Relaxed point defects in AlZnNO (Pca21)

Each is one defect in a periodic cell, named by the atoms that it adds and removes. Nearby atoms may have rearranged, and its site needn't be the most stable one. Unless it was free, the lattice is the bulk crystal's, which may come from another functional.

N in place of one Al atom (Al15N17O16Zn16, charge -2), loosely relaxed in r2SCAN:
64
Lattice="-5.4769 -6.3115 5.0969 5.4769 -6.3115 5.0969 -5.4769 6.3115 5.0969" pbc="T T T"
O 0.365 -2.331 2.1
Al -0.54 -0.84 2.58
N -0.562 -0.703 4.436
N -3.275 0.685 4.443
O -0.345 -4.031 4.613
O -3.111 -2.252 4.636
Al 0.485 -5.575 5.084
Zn -2.411 -4.06 5.064
Zn -5.079 -2.155 5.074
Al -2.267 -0.729 5.146
Al -5.01 0.802 5.105
Zn -2.298 2.269 5.075
Zn 3.507 -4.353 5.163
Zn 0.39 -2.28 5.152
Zn -4.953 4.09 5.174
N -5.765 -5.652 5.409
N -5.109 -5.766 6.79
N -2.207 -7.078 6.93
N 3.204 -7.071 7.033
N 0.522 -5.608 6.957
N -2.158 -0.692 7.027
N -4.941 0.674 6.971
O 0.404 -8.553 7.053
O -2.418 -4.061 7.117
O -5.109 -2.316 7.118
O -2.402 2.227 7.07
O 3.098 -4.07 7.189
O 0.334 -2.248 7.24
Al -3.282 -5.644 7.451
Al -0.477 -7.062 7.628
Zn -5.883 -4.106 7.597
Zn -0.439 -4.043 7.645
Zn -3.139 -2.28 7.64
Al -5.951 -0.762 7.626
Zn 2.286 -8.66 7.666
Al 2.245 -5.597 7.671
Al -3.207 0.732 7.665
Zn -5.918 2.234 7.682
Zn -3.068 -8.67 7.769
Al -0.412 -0.671 7.769
O -0.818 -9.568 9.273
N -3.334 -5.631 9.372
N -8.506 0.66 9.423
N -0.555 -6.845 9.479
N -5.935 -0.743 9.491
N -3.262 0.646 9.521
O -5.817 -4.057 9.642
O -8.525 -2.305 9.64
O -3.229 -8.532 9.732
O -0.33 -3.956 9.698
O -3.04 -2.297 9.671
N -0.477 -0.653 9.704
Al -2.294 -7.062 10.118
Zn -2.319 -4.097 10.097
Al -7.694 -0.759 10.146
Al -5.009 -5.595 10.172
Zn -5.003 -2.304 10.156
Al -2.256 -0.747 10.269
N -2.189 -7.017 11.99
N -4.913 -5.614 12.044
O -2.368 -4.044 12.139
Zn -3.138 -8.591 12.672
Al -3.164 -5.584 12.746
Zn -5.827 -4.063 12.766

N in place of one Al atom (Al15N17O16Zn16, charge -4), loosely relaxed in r2SCAN:
64
Lattice="-5.4769 -6.3115 5.0969 5.4769 -6.3115 5.0969 -5.4769 6.3115 5.0969" pbc="T T T"
O 0.37 -2.261 2.07
Al -0.479 -0.699 2.493
N -0.556 -0.665 4.344
N -3.284 0.706 4.364
O -3.088 -2.233 4.519
O -0.386 -3.978 4.558
Zn 3.166 -4.082 4.963
Zn 0.425 -2.203 5.031
Al -2.264 -0.705 5.034
Al 0.396 -5.528 5.094
Zn -4.894 -5.385 5.086
Zn -2.339 -3.974 5.067
Zn -5.019 -2.127 5.071
Al -4.994 0.739 5.084
Zn -2.262 2.255 5.103
Zn -4.925 3.941 5.17
N -2.2 -6.951 6.928
N 3.263 -6.954 6.903
N -2.24 -0.648 6.867
N -4.955 0.703 6.942
N 0.49 -5.542 6.953
O 0.391 -2.266 6.997
O -2.559 2.322 7.041
O 0.392 -8.465 7.119
N -4.898 -5.625 7.078
O -2.364 -3.979 7.114
O 3.016 -3.995 7.14
O -5.019 -2.181 7.2
Zn -5.909 -3.969 7.35
Zn 2.274 -8.557 7.543
Zn -3.077 -8.564 7.62
Al -0.465 -7.014 7.613
Al -3.185 -5.527 7.636
Al 2.243 -5.535 7.594
Al -0.486 -0.643 7.598
Al -3.194 0.782 7.62
Zn -5.889 2.281 7.619
Zn -0.393 -3.922 7.668
Zn -3.081 -2.199 7.71
Al -5.918 -0.715 7.663
N -0.793 -1.516 9.291
N -0.842 0.075 9.277
N -8.589 0.746 9.405
N -0.539 -6.932 9.469
N -3.206 -5.555 9.483
N -6.022 -0.671 9.518
N -3.419 0.732 9.477
O -3.105 -8.52 9.644
O -5.86 -4.038 9.592
O -0.352 -4.09 9.687
O -8.521 -2.254 9.653
O -3.29 -2.246 9.726
Al -4.985 -5.544 10.123
Zn -2.316 -3.923 10.139
Al -2.301 -0.703 10.111
O -0.483 -10.024 10.247
Al -2.255 -7.006 10.174
Al -7.744 -0.693 10.156
Zn -5.189 -2.315 10.256
N -4.829 -5.763 11.897
N -2.139 -6.99 12.031
O -2.348 -3.99 12.177
Zn -3.18 -8.526 12.668
Al -3.22 -5.546 12.654

N in place of one Al atom (Al15N17O16Zn16, charge +3, atomic moments summing to 0.8 μB), loosely relaxed in r2SCAN:
64
Lattice="-5.4769 -6.3115 5.0969 5.4769 -6.3115 5.0969 -5.4769 6.3115 5.0969" pbc="T T T"
O 0.343 -2.32 2.013
Al -0.522 -0.839 2.519
N -0.526 -0.664 4.366
N -3.279 0.679 4.433
O -0.458 -4.048 4.621
O -3.105 -2.268 4.609
Al 0.449 -5.56 5.106
Zn -2.404 -4.034 5.116
Zn 3.102 -3.996 5.061
Zn 0.339 -2.277 5.112
Zn -5.019 -2.222 5.101
Al -2.251 -0.728 5.114
Al -5.005 0.744 5.11
Zn -2.278 2.236 5.074
Zn -4.981 3.855 5.138
N -4.763 -6.068 5.222
N -4.861 -5.823 6.553
N -2.215 -7.058 6.968
N 3.256 -6.997 6.981
N 0.517 -5.608 6.977
N -2.162 -0.677 7.018
N -4.956 0.684 6.968
O 0.382 -8.58 7.077
O 3.108 -4.061 7.117
O -2.417 -4.036 7.107
O -5.093 -2.264 7.126
O -2.386 2.281 7.101
O 0.34 -2.244 7.209
Zn -5.944 -3.968 7.523
Zn 2.304 -8.589 7.641
Al -0.463 -7.07 7.61
Al -3.136 -5.592 7.592
Zn -0.436 -4.029 7.625
Al -5.971 -0.729 7.638
Al -0.417 -0.67 7.62
Al -3.215 0.755 7.633
Zn -3.17 -8.63 7.681
Al 2.249 -5.572 7.665
Zn -3.128 -2.255 7.654
Zn -5.923 2.231 7.675
N -3.296 -5.604 9.446
N -0.581 -6.994 9.501
O -5.803 -4.022 9.539
N -6.041 -0.676 9.507
N -3.27 0.706 9.514
O -0.553 -10.005 9.593
O -3.204 -8.569 9.706
O -0.421 -4.057 9.683
O -8.591 -2.318 9.662
O -2.978 -2.23 9.695
N -0.247 -0.477 9.672
N -9.071 0.562 9.668
Al -5.022 -5.541 10.144
Zn -5.008 -2.264 10.137
Al -2.336 -7.057 10.197
Zn -2.367 -4.042 10.226
Al -7.71 -0.881 10.238
Al -2.266 -0.663 10.253
N -4.983 -5.547 12.022
N -2.253 -6.994 12.083
O -2.423 -4.077 12.359
Zn -3.163 -8.621 12.705
Al -3.301 -5.599 12.726
Zn -5.914 -3.987 12.766

N in place of one Al atom (Al15N17O16Zn16, charge +1, atomic moments summing to 0.7 μB), loosely relaxed in r2SCAN:
64
Lattice="-5.4769 -6.3115 5.0969 5.4769 -6.3115 5.0969 -5.4769 6.3115 5.0969" pbc="T T T"
O 0.349 -2.336 2.04
Al -0.494 -0.824 2.509
N -0.536 -0.665 4.367
N -3.281 0.682 4.431
O -0.472 -4.05 4.627
O -3.101 -2.27 4.604
Al 0.449 -5.562 5.102
Zn -2.465 -4.059 5.101
Zn 3.146 -4.002 5.054
Zn 0.343 -2.275 5.111
Zn -5.087 -2.214 5.071
Al -2.262 -0.733 5.111
Al -5.021 0.751 5.099
Zn -2.259 2.238 5.059
Zn -5.008 3.936 5.119
N -4.799 -5.997 5.215
N -4.875 -5.796 6.62
N -2.199 -7.062 6.971
N 3.266 -6.994 6.978
N 0.522 -5.607 6.969
N -2.165 -0.684 7.017
N -4.957 0.685 6.969
O 0.376 -8.571 7.076
O 3.109 -4.052 7.133
O -2.412 -4.048 7.112
O -5.099 -2.267 7.147
O -2.386 2.271 7.097
O 0.34 -2.244 7.201
Zn -5.868 -4.066 7.376
Zn 2.294 -8.576 7.645
Al -0.46 -7.057 7.647
Al -3.16 -5.612 7.586
Zn -0.434 -4.033 7.634
Zn -3.144 -2.265 7.645
Al -5.973 -0.738 7.635
Al -3.217 0.753 7.636
Zn -3.153 -8.634 7.681
Al 2.255 -5.564 7.659
Al -0.42 -0.666 7.655
Zn -5.927 2.231 7.675
N -3.312 -5.6 9.446
N -0.575 -6.947 9.51
O -5.804 -4.027 9.517
N -6.053 -0.673 9.508
N -3.28 0.707 9.511
O -0.501 -10.116 9.658
O -3.198 -8.553 9.712
O -0.403 -4.023 9.692
O -8.577 -2.335 9.668
O -2.981 -2.222 9.695
N -0.272 -0.539 9.672
N -9.019 0.539 9.662
Zn -5.039 -2.276 10.131
Al -2.311 -7.035 10.182
Al -5.029 -5.536 10.15
Zn -2.359 -4.042 10.207
Al -7.742 -0.858 10.232
Al -2.232 -0.647 10.236
N -4.986 -5.554 12.024
N -2.254 -6.978 12.079
O -2.429 -4.069 12.337
Zn -3.146 -8.614 12.709
Al -3.309 -5.591 12.755
Zn -5.904 -4 12.843

N in place of one Al atom (Al15N17O16Zn16, charge -1, atomic moments summing to 0.7 μB), loosely relaxed in r2SCAN:
64
Lattice="-5.4769 -6.3115 5.0969 5.4769 -6.3115 5.0969 -5.4769 6.3115 5.0969" pbc="T T T"
O 0.359 -2.36 2.102
Al -0.54 -0.879 2.582
N -0.553 -0.695 4.427
N -3.268 0.693 4.443
O -0.346 -4.027 4.624
O -3.091 -2.247 4.627
Al 0.469 -5.58 5.09
Zn -2.411 -4.061 5.057
Zn 3.181 -4.047 5.079
Zn -5.059 -2.163 5.073
Al -2.261 -0.722 5.146
Al -5.009 0.785 5.102
Zn -2.278 2.268 5.078
Zn 0.371 -2.271 5.165
Zn -4.965 4.024 5.176
N -5.505 -5.736 5.376
N -5.067 -5.826 6.773
N -2.201 -7.066 6.929
N 3.218 -7.043 7.014
N 0.523 -5.607 6.96
N -2.153 -0.687 7.039
N -4.938 0.665 6.971
O 0.397 -8.563 7.059
O -2.425 -4.061 7.116
O 3.096 -4.064 7.147
O -5.102 -2.32 7.12
O -2.396 2.245 7.084
O 0.335 -2.241 7.258
Al -3.246 -5.641 7.49
Zn -5.886 -4.108 7.523
Al -0.47 -7.062 7.625
Zn -0.445 -4.046 7.643
Zn -3.143 -2.282 7.627
Al -5.95 -0.771 7.624
Zn -3.107 -8.642 7.696
Zn 2.287 -8.64 7.662
Al 2.245 -5.584 7.67
Al -3.206 0.741 7.66
Zn -5.927 2.21 7.692
Al -0.413 -0.659 7.763
O -0.729 -9.718 9.393
N -3.328 -5.636 9.389
N -8.548 0.658 9.432
N -0.552 -6.877 9.478
N -5.943 -0.742 9.491
N -3.259 0.678 9.531
O -5.812 -4.063 9.596
O -3.219 -8.553 9.71
O -0.348 -3.98 9.695
O -8.539 -2.306 9.658
O -3.029 -2.286 9.664
N -0.446 -0.635 9.772
Al -2.287 -7.058 10.125
Zn -2.328 -4.091 10.119
Zn -5.02 -2.317 10.15
Al -7.701 -0.754 10.146
Al -5.009 -5.584 10.176
Al -2.3 -0.741 10.26
N -2.195 -7.024 11.994
N -4.918 -5.606 12.049
O -2.371 -4.036 12.153
Zn -3.138 -8.587 12.713
Al -3.168 -5.58 12.743
Zn -5.834 -4.053 12.787

N in place of one Al atom (Al15N17O16Zn16, charge -3, atomic moments summing to 0.8 μB), loosely relaxed in r2SCAN:
64
Lattice="-5.4769 -6.3115 5.0969 5.4769 -6.3115 5.0969 -5.4769 6.3115 5.0969" pbc="T T T"
O 0.362 -2.256 2.086
Al -0.476 -0.698 2.523
N -0.561 -0.662 4.367
N -3.284 0.715 4.374
O -3.088 -2.239 4.532
O -0.363 -3.992 4.559
Zn 3.143 -4.034 4.983
Zn 0.426 -2.208 5.025
Al -2.275 -0.704 5.038
Al 0.425 -5.539 5.082
Zn -4.889 -5.334 5.132
Zn -2.324 -3.986 5.055
Zn -5.031 -2.13 5.056
Al -5.001 0.752 5.077
Zn -2.259 2.269 5.102
Zn -4.945 3.909 5.219
N -2.198 -6.954 6.922
N 3.271 -6.958 6.923
N 0.509 -5.551 6.94
N -2.249 -0.659 6.879
N -4.963 0.708 6.938
O 0.378 -2.272 7.004
O -2.566 2.319 7.038
O 0.407 -8.46 7.103
N -4.911 -5.62 7.088
O -2.363 -3.99 7.106
O 3.018 -3.991 7.139
O -5.037 -2.187 7.188
Zn -5.92 -3.966 7.386
Al -0.486 -0.659 7.51
Zn -3.066 -8.564 7.619
Zn 2.272 -8.568 7.571
Al -0.46 -7.015 7.603
Al -3.186 -5.535 7.633
Al 2.247 -5.529 7.61
Zn -0.397 -3.951 7.636
Al -3.208 0.782 7.601
Zn -5.894 2.279 7.628
Zn -3.115 -2.226 7.67
Al -5.928 -0.715 7.653
N -0.731 -1.405 9.289
N -0.785 0.022 9.256
N -8.621 0.739 9.409
N -0.543 -6.923 9.463
N -3.217 -5.564 9.478
N -6.015 -0.67 9.51
N -3.354 0.717 9.476
O -3.109 -8.519 9.644
O -5.855 -4.023 9.587
O -0.355 -4.059 9.672
O -3.219 -2.252 9.707
O -8.566 -2.243 9.654
Al -4.989 -5.534 10.122
O -0.491 -10.034 10.21
Al -2.257 -7.005 10.174
Zn -2.323 -3.967 10.153
Zn -5.166 -2.309 10.248
Al -7.747 -0.696 10.152
Al -2.344 -0.717 10.175
N -4.837 -5.743 11.898
N -2.151 -6.988 12.033
O -2.349 -3.991 12.183
Zn -3.183 -8.525 12.673
Al -3.228 -5.543 12.655

Zn in place of one O atom (Al16N16O15Zn17, charge +4), loosely relaxed in r2SCAN:
64
Lattice="-5.4769 -6.3115 5.0969 5.4769 -6.3115 5.0969 -5.4769 6.3115 5.0969" pbc="T T T"
O 0.385 -2.318 2.012
Al -0.427 -0.79 2.526
N -0.451 -0.721 4.386
N -3.27 0.677 4.451
O -0.38 -4.064 4.581
O -3.154 -2.25 4.658
Al -2.149 -0.72 4.976
Al -5.035 0.844 5.005
Al -5.028 -5.606 5.079
Zn -2.347 -4.06 5.097
Zn 3.106 -4.045 5.134
Zn 0.449 -2.313 5.099
Zn -2.355 2.294 5.107
Zn -5.065 4.053 5.076
Al 0.469 -5.566 5.154
Zn -4.195 -1.167 6.218
N -4.935 -5.629 6.949
N -2.303 -0.744 6.942
N -4.948 0.594 6.947
N -2.227 -7.012 6.999
N 3.29 -6.997 7.021
N 0.527 -5.627 7.007
O -2.364 -4.056 7.13
O 0.326 -2.289 7.127
O -2.434 2.269 7.135
O 0.345 -8.613 7.24
O 3.075 -4.029 7.175
Zn 2.359 -8.602 7.556
Al -0.503 -7.027 7.62
Zn -0.391 -4.041 7.627
Al -0.465 -0.756 7.64
Zn -3.155 -8.586 7.676
Al -3.211 -5.578 7.662
Al 2.251 -5.585 7.665
Zn -6.056 -4.313 7.741
Al -3.2 0.781 7.732
Zn -5.915 2.354 7.683
Al -6.235 -0.393 7.836
Zn -2.708 -2.393 7.939
Zn 0.301 -8.76 9.5
N -3.241 -5.619 9.523
N -0.578 -0.717 9.495
N -8.767 0.677 9.519
O -0.448 -10.447 9.632
N -0.501 -7.011 9.562
N -6.031 -0.705 9.589
N -3.296 0.675 9.557
O -3.083 -8.608 9.705
O -5.845 -4.043 9.683
O -0.411 -3.992 9.681
O -8.598 -2.288 9.699
O -3.113 -2.288 9.809
Al -2.284 -7.072 10.205
Al -4.969 -5.588 10.176
Zn -5.084 -2.301 10.194
Al -7.805 -0.761 10.246
Zn -2.332 -4.082 10.269
Al -2.269 -0.718 10.257
N -5.001 -5.642 12.032
N -2.286 -7.007 12.071
O -2.374 -4.068 12.29
Zn -5.988 -4.108 12.629
Zn -3.203 -8.595 12.777
Al -3.307 -5.566 12.757

Zn in place of one O atom (Al16N16O15Zn17, charge -2), loosely relaxed in r2SCAN:
64
Lattice="-5.4769 -6.3115 5.0969 5.4769 -6.3115 5.0969 -5.4769 6.3115 5.0969" pbc="T T T"
O 0.338 -2.24 2.059
Al -0.445 -0.67 2.566
O -2.923 -2.228 4.379
N -0.475 -0.664 4.423
N -3.287 0.676 4.425
O -0.324 -4.029 4.594
Zn -5.06 -2.258 4.828
Al 0.465 -5.6 5.084
Al -5.021 -5.462 5.089
Zn 3.156 -4.028 5.082
Zn -2.35 -3.939 5.133
Zn 0.408 -2.271 5.121
Al -2.224 -0.736 5.075
Al -5.018 0.697 5.105
Zn -5.086 4.072 5.115
Zn -2.45 2.3 5.156
N 0.486 -5.694 6.931
N -2.092 -0.61 6.944
N -2.282 -6.995 6.961
N 3.319 -6.907 6.995
N -4.973 -5.475 6.988
Zn -4.871 -2.856 6.971
N -4.964 0.635 6.971
O 2.751 -4.072 7.076
O -2.162 -4.099 7.152
O 0.372 -2.252 7.173
O -2.495 2.29 7.161
O 0.36 -8.583 7.252
Zn 2.328 -8.56 7.466
Al -0.53 -7.078 7.589
Al -6.029 -0.781 7.637
Zn -3.186 -8.561 7.67
Al 2.158 -5.642 7.653
Al -3.203 -5.494 7.65
Zn -0.277 -4.062 7.668
Al -0.405 -0.688 7.678
Al -3.221 0.696 7.652
Zn -5.866 2.265 7.662
Zn -2.888 -2.233 7.76
Zn -6.407 -4.093 7.936
N -0.596 -6.925 9.437
Zn -4.955 -2.382 9.434
O -0.479 -10.412 9.473
N -3.28 -5.587 9.513
N -6.052 -0.665 9.509
N -0.49 -0.644 9.542
N -8.743 0.75 9.549
N -3.279 0.667 9.509
O -3.117 -8.563 9.7
O -0.293 -4.03 9.724
O -8.616 -2.239 9.694
O -2.902 -2.27 9.926
O -5.955 -4.093 9.998
Al -2.279 -7.025 10.181
Zn -2.268 -4.07 10.204
Al -7.766 -0.712 10.202
Al -2.21 -0.673 10.245
Al -4.98 -5.572 10.252
N -2.252 -6.934 12.042
N -4.877 -5.62 12.095
O -2.319 -4.034 12.246
Zn -5.928 -4.021 12.55
Zn -3.111 -8.548 12.73
Al -3.189 -5.515 12.783

Zn in place of one O atom (Al16N16O15Zn17, charge -4), loosely relaxed in r2SCAN:
64
Lattice="-5.4769 -6.3115 5.0969 5.4769 -6.3115 5.0969 -5.4769 6.3115 5.0969" pbc="T T T"
O 0.329 -2.311 2.094
Al -0.451 -0.769 2.585
O -2.796 -2.181 4.319
N -0.46 -0.605 4.437
N -3.26 0.71 4.418
N -3.292 -5.529 4.475
O -0.196 -4.014 4.629
Zn 3.096 -4.042 5.045
Zn -2.294 2.326 5.033
Al -5.061 -5.563 5.07
Al 0.476 -5.602 5.08
Zn 0.399 -2.252 5.124
Al -2.207 -0.712 5.075
Al -4.997 0.766 5.111
Zn -5.038 4.058 5.149
Zn -3.108 -3.735 5.482
Zn -4.903 -2.563 6.849
N -4.923 -5.77 6.92
N 0.539 -5.731 6.925
N -2.103 -0.624 6.941
N -2.244 -7.033 6.965
N 3.327 -6.933 6.975
O 2.772 -4.072 7.017
N -4.965 0.809 6.958
O -2.49 2.281 7.119
O 0.413 -2.268 7.161
O -2.121 -4.174 7.297
Zn 2.338 -8.572 7.464
Zn -3.179 -8.591 7.648
O 0.366 -8.59 7.564
Al -0.524 -7.039 7.631
Al 2.209 -5.629 7.644
Zn -6.133 -4.253 7.647
Zn -0.235 -4.075 7.61
Al -5.97 -0.644 7.594
Al -3.232 0.709 7.626
Al -3.216 -5.558 7.663
Al -0.411 -0.742 7.67
Zn -2.904 -2.286 7.785
Zn -5.941 2.287 7.786
Zn -5.075 -2.42 9.246
O -0.569 -10.545 9.443
N -0.619 -6.817 9.458
N -3.299 -5.594 9.528
N -0.525 -0.738 9.517
N -6.069 -0.628 9.496
N -3.279 0.621 9.48
Zn 0.304 -8.619 9.738
O -3.094 -8.535 9.69
O -0.272 -3.99 9.685
O -8.585 -2.213 9.69
O -2.968 -2.297 9.915
Al -2.277 -6.998 10.216
Zn -2.24 -4.076 10.157
Al -7.759 -0.657 10.205
Al -2.234 -0.718 10.223
Al -4.967 -5.524 10.297
O -5.822 -3.944 10.336
N -2.249 -6.899 12.07
N -4.866 -5.688 12.134
O -2.351 -4.038 12.214
Zn -5.94 -4.06 12.496
Zn -3.017 -8.567 12.727
Al -3.196 -5.507 12.821

Zn in place of one O atom (Al16N16O15Zn17, charge +3, atomic moments summing to 0.6 μB), relaxed in r2SCAN:
64
Lattice="-5.4769 -6.3115 5.0969 5.4769 -6.3115 5.0969 -5.4769 6.3115 5.0969" pbc="T T T"
O 0.369 -2.299 2.03
Al -0.445 -0.759 2.542
N -0.494 -0.704 4.404
N -3.268 0.691 4.434
O -0.373 -4.051 4.574
O -3.155 -2.255 4.633
Al -2.208 -0.724 5.011
Al -5.016 0.784 5.037
Al -5.03 -5.597 5.08
Al 0.469 -5.559 5.133
Zn -2.338 -4.045 5.088
Zn 3.104 -4.041 5.119
Zn 0.426 -2.293 5.089
Zn -2.349 2.296 5.08
Zn -5.072 4.044 5.092
Zn -4.271 -1.413 6.472
N -4.947 0.596 6.95
N -2.233 -7.017 6.984
N 3.289 -6.987 7.008
N -4.942 -5.61 6.953
N 0.546 -5.629 6.984
N -2.304 -0.757 6.953
O -2.317 -4.086 7.131
O 0.324 -2.288 7.127
O -2.434 2.266 7.121
O 0.347 -8.605 7.23
O 3.099 -4.016 7.159
Zn 2.363 -8.59 7.572
Al -0.502 -7.02 7.609
Zn -0.357 -4.054 7.65
Al -0.475 -0.753 7.635
Zn -3.162 -8.59 7.665
Al -3.211 -5.582 7.652
Al 2.271 -5.569 7.66
Zn -5.968 -4.152 7.676
Al -3.206 0.767 7.705
Zn -5.9 2.319 7.66
Al -6.199 -0.491 7.8
Zn -2.704 -2.439 7.965
N -0.536 -6.992 9.522
N -3.265 -5.615 9.515
N -0.568 -0.715 9.496
N -8.771 0.689 9.519
N -3.291 0.674 9.538
O -0.445 -10.436 9.621
Zn 0.296 -8.722 9.563
N -6.042 -0.693 9.585
O -3.098 -8.601 9.698
O -5.843 -4.019 9.669
O -0.387 -4.021 9.702
O -8.603 -2.279 9.686
O -3.093 -2.296 9.835
Al -2.295 -7.061 10.193
Al -4.996 -5.573 10.17
Zn -5.074 -2.282 10.198
Al -7.808 -0.751 10.234
Zn -2.313 -4.104 10.275
Al -2.264 -0.714 10.252
N -5.002 -5.636 12.032
N -2.294 -6.995 12.063
O -2.377 -4.06 12.289
Zn -5.985 -4.092 12.632
Zn -3.207 -8.591 12.756
Al -3.3 -5.559 12.757

Zn in place of one O atom (Al16N16O15Zn17, charge -1, atomic moments summing to 0.6 μB), loosely relaxed in r2SCAN:
64
Lattice="-5.4769 -6.3115 5.0969 5.4769 -6.3115 5.0969 -5.4769 6.3115 5.0969" pbc="T T T"
O 0.358 -2.253 2.052
Al -0.458 -0.719 2.559
O -2.926 -2.242 4.389
N -0.489 -0.666 4.418
N -3.287 0.676 4.425
O -0.337 -4.021 4.596
Zn -5.037 -2.238 4.762
Al 0.47 -5.572 5.096
Al -5.031 -5.487 5.083
Zn -2.348 -3.964 5.101
Zn 3.163 -4.029 5.088
Zn 0.407 -2.268 5.116
Al -2.238 -0.742 5.074
Al -5.021 0.713 5.095
Zn -5.071 4.064 5.107
Zn -2.453 2.292 5.162
N 0.508 -5.643 6.941
Zn -4.909 -2.74 6.933
N -2.274 -6.992 6.962
N 3.304 -6.935 6.983
N -4.983 -5.519 6.984
N -2.125 -0.635 6.952
N -4.957 0.68 6.969
O 2.93 -4.063 7.134
O -2.242 -4.074 7.151
O 0.367 -2.262 7.166
O -2.468 2.289 7.164
O 0.356 -8.57 7.266
Zn 2.318 -8.57 7.481
Al -0.519 -7.047 7.584
Zn -3.164 -8.568 7.681
Al 2.193 -5.616 7.654
Al -3.216 -5.522 7.654
Zn -0.328 -4.052 7.674
Al -6.041 -0.655 7.668
Al -0.419 -0.702 7.678
Al -3.216 0.716 7.658
Zn -5.877 2.295 7.666
Zn -2.843 -2.257 7.777
Zn -6.228 -4.248 7.961
N -0.601 -6.904 9.429
Zn -5.006 -2.364 9.438
O -0.468 -10.409 9.501
N -3.29 -5.594 9.516
N -0.506 -0.664 9.538
N -6.054 -0.639 9.526
N -8.754 0.735 9.545
N -3.279 0.678 9.516
O -3.114 -8.571 9.714
O -0.315 -4.02 9.717
O -8.597 -2.249 9.684
O -2.951 -2.275 9.841
O -5.957 -4.102 9.968
Al -2.275 -7.028 10.181
Zn -2.283 -4.072 10.211
Al -7.774 -0.714 10.207
Al -2.228 -0.686 10.234
Al -4.985 -5.586 10.261
N -2.25 -6.956 12.052
N -4.899 -5.627 12.098
O -2.335 -4.043 12.24
Zn -5.923 -4.015 12.574
Zn -3.129 -8.566 12.735
Al -3.208 -5.527 12.78

Zn in place of one O atom (Al16N16O15Zn17, charge -3, atomic moments summing to 0.6 μB), loosely relaxed in r2SCAN:
64
Lattice="-5.4769 -6.3115 5.0969 5.4769 -6.3115 5.0969 -5.4769 6.3115 5.0969" pbc="T T T"
O 0.338 -2.288 2.079
Al -0.452 -0.745 2.584
O -2.78 -2.183 4.307
N -0.454 -0.621 4.434
N -3.268 0.695 4.43
O -0.239 -4.023 4.631
Al 0.47 -5.595 5.093
Al -5.063 -5.545 5.079
Zn 3.11 -4.039 5.069
Zn 0.385 -2.266 5.121
Al -2.198 -0.712 5.078
Al -5.003 0.734 5.115
Zn -2.36 2.318 5.075
Zn -5.056 4.043 5.137
Zn -2.95 -3.772 5.39
Zn -4.865 -2.587 6.835
N 0.518 -5.716 6.942
N -2.09 -0.608 6.945
N -2.255 -7.021 6.971
N 3.325 -6.922 6.978
N -4.946 -5.68 6.954
N -4.959 0.762 6.97
O 2.793 -4.08 7.074
O -2.487 2.29 7.126
O 0.399 -2.262 7.168
O -2.165 -4.136 7.256
Zn 2.349 -8.571 7.449
O 0.366 -8.601 7.509
Al -0.528 -7.051 7.631
Zn -6.194 -4.176 7.628
Zn -0.267 -4.066 7.622
Al -6 -0.642 7.637
Al -3.221 0.712 7.643
Zn -3.181 -8.583 7.671
Al 2.192 -5.641 7.659
Al -3.215 -5.548 7.669
Al -0.402 -0.717 7.673
Zn -2.886 -2.245 7.799
Zn -5.912 2.291 7.773
Zn -5.029 -2.4 9.27
O -0.56 -10.533 9.437
N -0.607 -6.874 9.471
N -3.279 -5.593 9.528
N -0.514 -0.725 9.526
N -6.06 -0.644 9.515
N -3.282 0.636 9.498
N -8.77 0.767 9.572
Zn 0.341 -8.653 9.715
O -3.104 -8.549 9.706
O -0.282 -4.018 9.69
O -8.593 -2.221 9.693
O -2.957 -2.294 9.925
Al -2.278 -7.014 10.216
Zn -2.241 -4.077 10.186
O -5.868 -4.001 10.158
Al -7.762 -0.676 10.212
Al -2.228 -0.706 10.232
Al -4.961 -5.542 10.273
N -2.248 -6.917 12.075
N -4.864 -5.657 12.113
O -2.333 -4.041 12.227
Zn -5.947 -4.058 12.48
Zn -3.066 -8.563 12.734
Al -3.193 -5.505 12.814

Zn in place of one N atom (Al16N15O16Zn17, charge +1), loosely relaxed in r2SCAN:
64
Lattice="-5.4769 -6.3115 5.0969 5.4769 -6.3115 5.0969 -5.4769 6.3115 5.0969" pbc="T T T"
O 0.357 -2.443 2.113
Al -0.445 -1.005 2.784
N -3.266 0.651 4.434
O -3.095 -2.295 4.598
N -0.517 -0.751 4.596
O -0.384 -4.048 4.652
Zn -2.389 2.284 5.007
Al 0.492 -5.567 5.127
Zn 3.276 -4.047 5.148
Zn -5.071 -2.299 5.114
Al -4.999 0.742 5.113
Zn -2.344 -4.039 5.164
Zn 0.484 -2.36 5.177
Al -2.302 -0.764 5.155
Zn -5.055 4.084 5.163
Zn -5.2 -5.689 6.386
O 0.469 -8.504 7.019
N -2.155 -7.058 6.985
N 3.388 -6.98 7.02
N 0.566 -5.63 6.984
N -2.249 -0.719 7.011
N -4.944 0.68 6.974
O -2.463 2.26 7.041
O -2.416 -4.129 7.208
O 2.984 -3.977 7.211
O 0.334 -2.318 7.195
O -5.065 -2.198 7.17
Zn -5.986 -3.885 7.567
Al -0.538 -0.837 7.615
Zn -3.16 -8.612 7.669
Zn 2.35 -8.576 7.653
Al -0.417 -7.053 7.65
Al 2.29 -5.57 7.675
Zn -0.41 -4.096 7.684
Zn -3.15 -2.334 7.67
Al -5.933 -0.717 7.663
Al -3.228 0.737 7.669
Zn -5.906 2.175 7.718
Al -3.159 -5.705 7.764
O -0.448 -10.114 9.233
N -0.515 -6.995 9.516
N -6.021 -0.657 9.52
N -0.495 -0.614 9.529
N -8.733 0.725 9.47
N -3.245 0.716 9.546
N -3.27 -5.637 9.617
O -3.085 -8.615 9.711
O -5.828 -4.047 9.725
O -0.331 -4.005 9.711
O -3.029 -2.256 9.716
O -8.601 -2.24 9.716
Zn -5.006 -2.225 10.087
Al -2.231 -7.097 10.205
Zn -2.277 -4.027 10.181
Al -7.752 -0.721 10.211
Al -2.237 -0.698 10.228
Al -5.007 -5.583 10.266
N -2.18 -7.036 12.061
N -4.96 -5.592 12.242
O -2.353 -4.011 12.221
Zn -6.028 -3.813 12.335
Al -3.081 -5.571 12.672
Zn -3.193 -8.543 12.785
Al -5.058 -5.331 14.235
